Relaxed surfaces of Sc3RhS6 (Fdd2)

Miller indices refer to the conventional cell with roughly a = 10.2 Å, b = 7.3 Å, c = 21.2 Å. A slab's termination, or an adsorbate's site, needn't be the most stable one. Unless it was free, the lattice is the bulk crystal's, which may come from another functional.

A (100) slab (4 Rh, 24 S and 12 Sc atoms), relaxed in r2SCAN+rVV10:
40
Lattice="7.3191 0 0 -3.6596 10.6487 0 0 0 22.846" pbc="T T F"
S 5.329 1.64 7.071
S 2.049 5.435 7.536
S 1.877 1.723 7.63
S 5.308 5.451 7.565
S -1.973 8.931 7.612
S 1.96 8.867 7.564
Sc 3.705 3.505 7.685
Sc 0.085 10.499 7.741
Sc 7.206 0.105 7.793
Rh 3.651 7.132 7.818
Sc -1.802 5.252 10.016
Sc 1.824 5.333 9.999
Rh 1.834 1.78 10.123
S 0.064 3.503 10.115
S 3.69 7.084 10.094
S 0.107 0.145 10.238
S 3.559 0.135 10.204
S 3.61 3.501 10.154
Sc -1.815 8.875 10.18
S -0.016 7.094 10.309
S 1.814 1.77 12.537
S -1.723 5.47 12.608
S 1.729 5.46 12.642
Sc 0.014 3.551 12.666
Rh 0.004 7.104 12.723
S -1.766 8.828 12.731
S 1.781 8.826 12.692
Sc 3.654 0.009 12.847
S 5.52 1.76 12.752
Sc -3.632 10.576 12.83
Rh 5.481 1.808 15.028
Sc 1.915 5.174 15.105
Sc 5.377 5.429 15.053
S -0.143 3.607 15.234
S 0.047 7.047 15.216
Sc 1.876 8.829 15.161
S 3.879 0.11 15.31
S 7.137 0.127 15.281
S 3.79 3.543 15.282
S 3.499 6.965 15.775

A (100) slab with H added as an adsorbate (1 H, 4 Rh, 24 S and 12 Sc atoms, net moment 1 μB), relaxed in r2SCAN+rVV10 with the first 20 atoms held:
41
Lattice="7.3191 0 0 -3.6596 10.6487 0 0 0 22.846" pbc="T T F"
S 5.329 1.64 5.821
S 2.049 5.435 6.286
S 5.308 5.451 6.315
S 1.96 8.867 6.314
S 1.877 1.723 6.38
Sc 3.705 3.505 6.435
S -1.973 8.931 6.362
Sc 7.206 0.105 6.543
Sc 0.085 10.499 6.491
Rh 3.651 7.132 6.568
Sc 1.824 5.333 8.749
Sc -1.802 5.252 8.766
S 3.69 7.084 8.844
Rh 1.834 1.78 8.873
S 0.064 3.503 8.865
S 3.61 3.501 8.904
Sc -1.815 8.875 8.93
S 0.107 0.145 8.988
S 3.559 0.135 8.954
S -0.016 7.094 9.059
S 1.811 1.781 11.297
S 5.513 1.752 11.297
Sc -0.063 3.481 11.423
S 1.693 5.427 11.387
S -1.765 5.472 11.354
Rh -0.022 7.107 11.494
S 1.776 8.811 11.506
S -1.745 8.857 11.482
Sc 3.648 10.626 11.588
Sc 3.698 0.055 11.658
Rh 5.546 1.699 13.741
Sc 1.7 5.267 13.804
Sc 5.388 5.538 13.766
S 3.779 3.435 14.029
S -0.204 3.632 14.034
S -0.016 7.12 13.986
Sc 1.939 8.891 13.978
S 3.912 0.047 14.147
S 7.247 0.073 14.061
S 3.42 6.844 14.649
H 3.772 3.485 15.377

A (100) slab with H added as an adsorbate (1 H, 4 Rh, 24 S and 12 Sc atoms, net moment 1 μB), relaxed in r2SCAN+rVV10 with the first 20 atoms held:
41
Lattice="7.3191 0 0 -3.6596 10.6487 0 0 0 22.846" pbc="T T F"
S 5.329 1.64 5.821
S 2.049 5.435 6.286
S 5.308 5.451 6.315
S 1.96 8.867 6.314
S 1.877 1.723 6.38
Sc 3.705 3.505 6.435
S -1.973 8.931 6.362
Sc 7.206 0.105 6.543
Sc 0.085 10.499 6.491
Rh 3.651 7.132 6.568
Sc 1.824 5.333 8.749
Sc -1.802 5.252 8.766
S 3.69 7.084 8.844
Rh 1.834 1.78 8.873
S 0.064 3.503 8.865
S 3.61 3.501 8.904
Sc -1.815 8.875 8.93
S 0.107 0.145 8.988
S 3.559 0.135 8.954
S -0.016 7.094 9.059
S 1.802 1.793 11.31
S 5.515 1.77 11.312
Sc -0.053 3.52 11.433
S -1.738 5.489 11.369
S 1.693 5.45 11.4
Sc 3.686 0.088 11.513
Rh -0.009 7.119 11.479
S 1.767 8.839 11.478
S -1.745 8.891 11.485
Sc 3.641 10.63 11.604
Rh 5.45 1.88 13.773
Sc 1.878 5.146 13.849
Sc 5.375 5.381 13.811
Sc 1.935 8.701 13.926
S 3.753 3.548 14.039
S -0.143 3.594 14.027
S 0.026 7.051 13.976
S 3.936 0.134 14.129
S 7.068 0.097 14.077
H 2.664 0.449 14.48
S 3.501 6.929 14.566

A (100) slab with H added as an adsorbate (1 H, 4 Rh, 24 S and 12 Sc atoms, net moment 0.8 μB), relaxed in r2SCAN+rVV10 with the first 20 atoms held:
41
Lattice="7.3191 0 0 -3.6596 10.6487 0 0 0 22.846" pbc="T T F"
S 5.329 1.64 5.821
S 2.049 5.435 6.286
S 5.308 5.451 6.315
S 1.96 8.867 6.314
S 1.877 1.723 6.38
Sc 3.705 3.505 6.435
S -1.973 8.931 6.362
Sc 7.206 0.105 6.543
Sc 0.085 10.499 6.491
Rh 3.651 7.132 6.568
Sc 1.824 5.333 8.749
Sc -1.802 5.252 8.766
S 3.69 7.084 8.844
Rh 1.834 1.78 8.873
S 0.064 3.503 8.865
S 3.61 3.501 8.904
Sc -1.815 8.875 8.93
S 0.107 0.145 8.988
S 3.559 0.135 8.954
S -0.016 7.094 9.059
S 5.522 1.743 11.346
S 1.8 1.785 11.29
Sc -0.056 3.506 11.425
S 1.687 5.438 11.401
S -1.744 5.481 11.361
Rh -0.012 7.107 11.484
S 1.771 8.83 11.475
S -1.756 8.868 11.485
Sc 3.688 0.076 11.619
Sc 3.655 10.611 11.588
Sc 5.353 5.399 13.806
Rh 5.448 1.724 13.905
Sc 1.881 5.136 13.862
Sc 1.859 8.791 13.944
S 3.764 3.505 14.028
S -0.169 3.58 14.009
S 0.022 7.023 13.962
S 3.838 0.047 14.12
S 7.125 0.085 14.092
S 3.474 6.926 14.531
H 5.401 1.689 15.444

A (100) slab (4 Rh, 24 S and 12 Sc atoms), relaxed in HSE06+D4 with the first 20 atoms held:
40
Lattice="7.3191 0 0 -3.6596 10.6487 0 0 0 22.846" pbc="T T F"
S 5.329 1.64 5.821
S 2.049 5.435 6.286
S 5.308 5.451 6.315
S 1.96 8.867 6.314
S 1.877 1.723 6.38
Sc 3.705 3.505 6.435
S -1.973 8.931 6.362
Sc 7.206 0.105 6.543
Sc 0.085 10.499 6.491
Rh 3.651 7.132 6.568
Sc 1.824 5.333 8.749
Sc -1.802 5.252 8.766
S 3.69 7.084 8.844
Rh 1.834 1.78 8.873
S 0.064 3.503 8.865
S 3.61 3.501 8.904
Sc -1.815 8.875 8.93
S 0.107 0.145 8.988
S 3.559 0.135 8.954
S -0.016 7.094 9.059
S 1.807 1.759 11.259
S -1.695 5.478 11.328
Sc 0.015 3.541 11.39
S 1.709 5.466 11.361
Rh 0.011 7.109 11.444
S 1.772 8.831 11.4
S 5.536 1.744 11.513
S -1.753 8.828 11.461
Sc -3.626 10.564 11.548
Sc 3.655 0.014 11.557
Rh 5.488 1.817 13.775
Sc 1.925 5.175 13.81
Sc 5.375 5.443 13.76
S -0.146 3.625 13.941
S 0.062 7.037 13.913
Sc 1.868 8.832 13.856
S 3.893 0.12 14.01
S 7.122 0.13 13.986
S 3.801 3.564 13.975
S 3.495 6.968 14.462

A (100) slab with H added as an adsorbate (1 H, 4 Rh, 24 S and 12 Sc atoms, net moment 1 μB), relaxed in HSE06+D4 with the first 20 atoms held:
41
Lattice="7.3191 0 0 -3.6596 10.6487 0 0 0 22.846" pbc="T T F"
S 5.329 1.64 5.821
S 2.049 5.435 6.286
S 5.308 5.451 6.315
S 1.96 8.867 6.314
S 1.877 1.723 6.38
Sc 3.705 3.505 6.435
S -1.973 8.931 6.362
Sc 7.206 0.105 6.543
Sc 0.085 10.499 6.491
Rh 3.651 7.132 6.568
Sc 1.824 5.333 8.749
Sc -1.802 5.252 8.766
S 3.69 7.084 8.844
Rh 1.834 1.78 8.873
S 0.064 3.503 8.865
S 3.61 3.501 8.904
Sc -1.815 8.875 8.93
S 0.107 0.145 8.988
S 3.559 0.135 8.954
S -0.016 7.094 9.059
S 5.524 1.743 11.258
S 1.799 1.774 11.271
S -1.743 5.481 11.331
Sc -0.07 3.469 11.399
S 1.669 5.436 11.354
Rh -0.02 7.117 11.46
S 1.761 8.819 11.465
S -1.734 8.864 11.458
Sc 3.698 0.068 11.623
Sc 3.646 10.617 11.555
Rh 5.542 1.719 13.717
Sc 5.39 5.543 13.732
Sc 1.708 5.268 13.755
S -0.006 7.114 13.933
Sc 1.924 8.9 13.924
S 7.226 0.075 14.014
S 3.787 3.449 13.965
S -0.2 3.65 13.989
S 3.915 0.058 14.098
S 3.415 6.848 14.578
H 3.746 3.485 15.309

A (100) slab with H added as an adsorbate (1 H, 4 Rh, 24 S and 12 Sc atoms, net moment 1 μB), relaxed in HSE06+D4 with the first 20 atoms held:
41
Lattice="7.3191 0 0 -3.6596 10.6487 0 0 0 22.846" pbc="T T F"
S 5.329 1.64 5.821
S 2.049 5.435 6.286
S 5.308 5.451 6.315
S 1.96 8.867 6.314
S 1.877 1.723 6.38
Sc 3.705 3.505 6.435
S -1.973 8.931 6.362
Sc 7.206 0.105 6.543
Sc 0.085 10.499 6.491
Rh 3.651 7.132 6.568
Sc 1.824 5.333 8.749
Sc -1.802 5.252 8.766
S 3.69 7.084 8.844
Rh 1.834 1.78 8.873
S 0.064 3.503 8.865
S 3.61 3.501 8.904
Sc -1.815 8.875 8.93
S 0.107 0.145 8.988
S 3.559 0.135 8.954
S -0.016 7.094 9.059
S 1.794 1.785 11.282
S 5.528 1.756 11.289
S -1.714 5.497 11.339
Sc -0.057 3.51 11.404
S 1.669 5.456 11.365
Rh -0.006 7.124 11.448
S 1.755 8.844 11.438
Sc 3.688 0.1 11.487
S -1.73 8.898 11.464
Sc 3.64 10.623 11.574
Rh 5.454 1.872 13.765
Sc 1.892 5.135 13.799
Sc 5.382 5.394 13.768
S 0.045 7.04 13.921
Sc 1.939 8.696 13.871
S 7.057 0.09 14.035
S -0.143 3.608 13.981
S 3.771 3.564 13.976
S 3.951 0.125 14.084
H 2.69 0.424 14.461
S 3.5 6.92 14.505
